Relaxed surfaces of ScTaO4 (C2/m)

Miller indices refer to the conventional cell with roughly a = 12.9 Å, b = 3.9 Å, c = 6.8 Å, beta = 107.1°. A slab's termination, or an adsorbate's site, needn't be the most stable one. Unless it was free, the lattice is the bulk crystal's, which may come from another functional.

A (001) slab with H2O added as an adsorbate (2 H, 33 O, 8 Sc and 8 Ta atoms), relaxed in r2SCAN with the first 14 atoms held:
51
Lattice="1.9499 6.4424 0 -7.7996 0 0 0 0 26.2419" pbc="T T F"
O -3.906 0.135 6.177
O -0.006 0.135 6.177
O -3.906 3.913 6.312
O -0.006 3.913 6.312
O -5.856 2.269 6.515
O -1.956 2.269 6.514
Sc -5.856 4.582 6.641
Sc -1.956 4.582 6.641
Ta -3.906 1.896 6.796
Ta -0.006 1.896 6.796
O -3.906 1.754 8.597
O -0.006 1.754 8.597
O -5.856 4.681 8.63
O -1.956 4.681 8.629
Ta -1.954 4.554 10.45
Ta -5.857 4.571 10.455
Sc -3.909 1.938 10.565
Sc -0.005 1.919 10.572
O -3.907 4.181 10.576
O -0.006 4.19 10.581
O -5.857 2.527 10.923
O -1.952 2.522 10.912
O -5.838 6.378 11.003
O -1.956 6.379 11.01
O -5.86 4.509 12.746
O -1.962 4.498 12.711
O -3.905 1.905 12.814
O -0.003 1.894 12.842
Sc -5.856 2.503 13.13
Sc -1.947 2.495 13.143
O -5.851 0.245 13.208
O -1.952 0.252 13.169
Ta -1.952 6.319 13.268
Ta -5.856 6.312 13.377
O -5.874 2.732 15.113
O -1.931 2.756 15.113
O -1.917 6.18 15.093
O -5.886 6.177 15.181
Ta -5.839 2.461 16.883
Ta -1.957 2.604 16.907
O -3.903 2.311 17.128
Sc -1.917 6.292 17.052
O 0 2.198 17.18
Sc -0.051 0.014 17.318
O -5.792 0.566 17.29
O -2.014 0.64 17.41
O -1.898 4.351 17.575
O -5.886 4.228 17.697
H -5.891 4.598 18.632
O -5.824 6.086 19.291
H 1.347 6.354 19.959

A (001) slab with H2O added as an adsorbate (2 H, 33 O, 8 Sc and 8 Ta atoms), relaxed in r2SCAN with the first 14 atoms held:
51
Lattice="1.9499 6.4424 0 -7.7996 0 0 0 0 26.2419" pbc="T T F"
O -3.906 0.135 6.177
O -0.006 0.135 6.177
O -3.906 3.913 6.312
O -0.006 3.913 6.312
O -5.856 2.269 6.515
O -1.956 2.269 6.514
Sc -5.856 4.582 6.641
Sc -1.956 4.582 6.641
Ta -3.906 1.896 6.796
Ta -0.006 1.896 6.796
O -3.906 1.754 8.597
O -0.006 1.754 8.597
O -5.856 4.681 8.63
O -1.956 4.681 8.629
Ta -1.956 4.557 10.449
Ta -5.857 4.565 10.451
Sc -3.908 1.938 10.571
Sc -0.005 1.93 10.575
O -3.907 4.171 10.581
O -0.006 4.174 10.583
O -5.857 2.519 10.919
O -1.956 2.516 10.914
O -5.853 6.375 11.014
O -1.961 6.374 11.014
O -5.856 4.501 12.734
O -1.957 4.494 12.719
O -3.907 1.909 12.82
O -0.007 1.905 12.832
O -5.857 0.254 13.175
O -1.957 0.256 13.159
Sc -5.858 2.495 13.155
Sc -1.955 2.489 13.158
Ta -5.858 6.309 13.326
Ta -1.956 6.31 13.277
O -5.862 2.698 15.13
O -1.949 2.689 15.137
O -5.871 6.191 15.142
O -1.942 6.178 15.099
Ta -5.854 2.518 16.924
Ta -1.957 2.541 16.935
Sc -1.953 6.286 17.072
O -0.007 2.143 17.221
O -3.903 2.179 17.201
Sc -5.844 6.317 17.184
O -5.83 0.516 17.393
O -1.984 0.536 17.453
O -5.858 4.257 17.599
O -1.937 4.295 17.578
H -6.026 5.171 19.395
O 1.757 6.138 19.499
H 0.823 6.362 19.589

A (001) slab with NH3 added as an adsorbate (3 H, 1 N, 32 O, 8 Sc and 8 Ta atoms), relaxed in r2SCAN with the first 14 atoms held:
52
Lattice="1.9499 6.4424 0 -7.7996 0 0 0 0 26.2419" pbc="T T F"
O -3.906 0.135 6.177
O -0.006 0.135 6.177
O -3.906 3.913 6.312
O -0.006 3.913 6.312
O -5.856 2.269 6.515
O -1.956 2.269 6.514
Sc -5.856 4.582 6.641
Sc -1.956 4.582 6.641
Ta -3.906 1.896 6.796
Ta -0.006 1.896 6.796
O -3.906 1.754 8.597
O -0.006 1.754 8.597
O -5.856 4.681 8.63
O -1.956 4.681 8.629
Ta -5.856 4.549 10.449
Ta -1.957 4.555 10.449
Sc -3.913 1.937 10.576
Sc -0.001 1.939 10.575
O -3.906 4.191 10.572
O -0.007 4.194 10.572
O -5.854 2.53 10.911
O -1.955 2.528 10.916
O -5.841 6.375 11.01
O -1.953 6.377 11.011
O -5.859 4.494 12.728
O -1.96 4.499 12.722
O -3.907 1.916 12.825
O 0.001 1.92 12.817
O -1.952 0.256 13.13
O -5.848 0.246 13.163
Sc -5.849 2.506 13.23
Sc -1.95 2.502 13.165
Ta -5.851 6.326 13.251
Ta -1.949 6.323 13.268
O -1.954 2.688 15.15
O -5.878 6.221 15.07
O -1.924 6.181 15.091
O -5.844 2.624 15.206
Ta -1.951 2.536 16.949
Ta -5.847 2.545 17.04
Sc -5.85 6.322 17.037
Sc -1.957 6.278 17.064
O -0.008 2.177 17.243
O -3.892 2.178 17.254
O -5.84 0.48 17.398
O -1.954 0.543 17.448
O -5.852 4.369 17.503
O -1.938 4.296 17.604
N -5.864 2.507 19.458
H -6.657 3.064 19.749
H -5.027 2.978 19.777
H -5.925 1.592 19.888

A (001) slab with NH3 added as an adsorbate (3 H, 1 N, 32 O, 8 Sc and 8 Ta atoms), relaxed in r2SCAN with the first 14 atoms held:
52
Lattice="1.9499 6.4424 0 -7.7996 0 0 0 0 26.2419" pbc="T T F"
O -3.906 0.135 6.177
O -0.006 0.135 6.177
O -3.906 3.913 6.312
O -0.006 3.913 6.312
O -5.856 2.269 6.515
O -1.956 2.269 6.514
Sc -5.856 4.582 6.641
Sc -1.956 4.582 6.641
Ta -3.906 1.896 6.796
Ta -0.006 1.896 6.796
O -3.906 1.754 8.597
O -0.006 1.754 8.597
O -5.856 4.681 8.63
O -1.956 4.681 8.629
Ta -1.955 4.557 10.449
Ta -5.857 4.567 10.452
Sc -3.908 1.94 10.571
Sc -0.005 1.93 10.575
O -3.906 4.172 10.581
O -0.006 4.174 10.582
O -5.857 2.52 10.92
O -1.956 2.516 10.915
O -5.856 6.375 11.013
O -1.957 6.375 11.015
O -5.856 4.502 12.737
O -1.956 4.494 12.717
O -3.905 1.91 12.821
O -0.007 1.905 12.832
O -5.856 0.255 13.167
O -1.957 0.258 13.17
Sc -5.859 2.495 13.152
Sc -1.954 2.489 13.158
Ta -5.855 6.31 13.333
Ta -1.957 6.311 13.274
O -5.874 2.681 15.129
O -1.939 2.702 15.14
O -5.857 6.198 15.146
O -1.956 6.174 15.097
Ta -5.858 2.519 16.925
Ta -1.955 2.539 16.936
Sc -1.954 6.285 17.066
O -3.904 2.181 17.203
O -0.01 2.152 17.25
Sc -5.861 6.294 17.207
O -5.826 0.518 17.432
O -1.986 0.532 17.431
O -5.863 4.256 17.59
O -1.95 4.292 17.6
N -5.852 6.312 19.572
H -5.047 5.772 19.866
H 1.115 5.831 19.888
H 0.036 0.779 20.014

A (001) slab with NH3 added as an adsorbate (3 H, 1 N, 32 O, 8 Sc and 8 Ta atoms), relaxed in r2SCAN with the first 14 atoms held:
52
Lattice="1.9499 6.4424 0 -7.7996 0 0 0 0 26.2419" pbc="T T F"
O -3.906 0.135 6.177
O -0.006 0.135 6.177
O -3.906 3.913 6.312
O -0.006 3.913 6.312
O -5.856 2.269 6.515
O -1.956 2.269 6.514
Sc -5.856 4.582 6.641
Sc -1.956 4.582 6.641
Ta -3.906 1.896 6.796
Ta -0.006 1.896 6.796
O -3.906 1.754 8.597
O -0.006 1.754 8.597
O -5.856 4.681 8.63
O -1.956 4.681 8.629
Ta -5.856 4.552 10.448
Ta -1.957 4.559 10.448
Sc -3.912 1.942 10.575
Sc 0 1.943 10.575
O -3.905 4.176 10.579
O -0.007 4.178 10.579
O -5.856 2.524 10.913
O -1.957 2.522 10.916
O -5.851 6.376 11.012
O -1.962 6.379 11.013
O -5.856 4.493 12.726
O -1.956 4.499 12.718
O -3.91 1.922 12.832
O -0.002 1.925 12.824
O -1.959 0.269 13.126
O -5.854 0.26 13.158
Sc -5.856 2.502 13.231
Sc -1.956 2.498 13.163
Ta -5.857 6.32 13.254
Ta -1.955 6.318 13.269
O -5.884 6.211 15.072
O -1.929 6.176 15.091
O -5.853 2.624 15.211
O -1.959 2.686 15.152
Ta -5.85 2.546 17.045
Ta -1.957 2.536 16.952
Sc -5.851 6.321 17.037
Sc -1.957 6.279 17.063
O -3.894 2.168 17.276
O -0.014 2.163 17.268
O -5.845 0.466 17.39
O -1.962 0.525 17.433
O -5.86 4.365 17.514
O -1.949 4.292 17.608
N -5.864 2.478 19.464
H -6.691 2.973 19.774
H -5.052 2.988 19.788
H -5.859 1.548 19.864

A (001) slab (32 O, 8 Sc and 8 Ta atoms), relaxed in r2SCAN with the first 14 atoms held:
48
Lattice="1.9499 6.4424 0 -7.7996 0 0 0 0 26.2419" pbc="T T F"
O -3.906 0.135 6.177
O -0.006 0.135 6.177
O -3.906 3.913 6.312
O -0.006 3.913 6.312
O -5.856 2.269 6.515
O -1.956 2.269 6.514
Sc -5.856 4.582 6.641
Sc -1.956 4.582 6.641
Ta -3.906 1.896 6.796
Ta -0.006 1.896 6.796
O -3.906 1.754 8.597
O -0.006 1.754 8.597
O -5.856 4.681 8.63
O -1.956 4.681 8.629
Ta -5.856 4.56 10.449
Ta -1.956 4.56 10.449
Sc -3.906 1.937 10.574
Sc -0.006 1.937 10.574
O -3.906 4.174 10.58
O -0.006 4.174 10.581
O -5.856 2.519 10.916
O -1.956 2.52 10.916
O -5.856 6.375 11.014
O -1.956 6.375 11.014
O -5.856 4.497 12.726
O -1.956 4.497 12.726
O -3.906 1.911 12.824
O -0.006 1.911 12.824
O -5.856 0.256 13.16
O -1.956 0.256 13.16
Sc -5.856 2.494 13.166
Sc -1.956 2.494 13.166
Ta -5.856 6.312 13.29
Ta -1.956 6.312 13.29
O -5.856 2.677 15.143
O -1.956 2.677 15.143
O -5.856 6.192 15.111
O -1.956 6.191 15.111
Ta -5.856 2.535 16.944
Ta -1.956 2.535 16.944
Sc -5.856 6.292 17.1
Sc -1.956 6.291 17.1
O -3.906 2.161 17.224
O -0.006 2.162 17.224
O -5.856 0.517 17.429
O -1.956 0.517 17.429
O -5.856 4.296 17.563
O -1.956 4.296 17.563
